Relaxed structures from a DFT study of the gas-phase protolysis SiH2Cl2 + (CH3)2NNH2 → SiH2ClNHN(CH3)2 + HCl

They can include metastable forms and fragments. Learned potentials proposed many of the starting structures.

A free molecule (2 C, 1 Cl, 9 H, 2 N and 1 Si atoms, singlet), relaxed in ωB97X-D3(BJ):
15
pbc="F F F"
C 0.57 0.729 -1.317
H 0.6 1.736 -0.88
H 1.519 0.541 -1.841
H -0.256 0.686 -2.061
N 0.398 -0.255 -0.257
C 0.406 -1.62 -0.76
H -0.426 -1.809 -1.472
H 0.31 -2.318 0.083
H 1.358 -1.813 -1.276
N -0.784 -0.011 0.475
H -1.628 0.065 -0.086
Si -0.603 0.706 2.008
H -1.949 0.764 2.621
H 0.376 -0.051 2.811
Cl 0.109 2.65 1.952
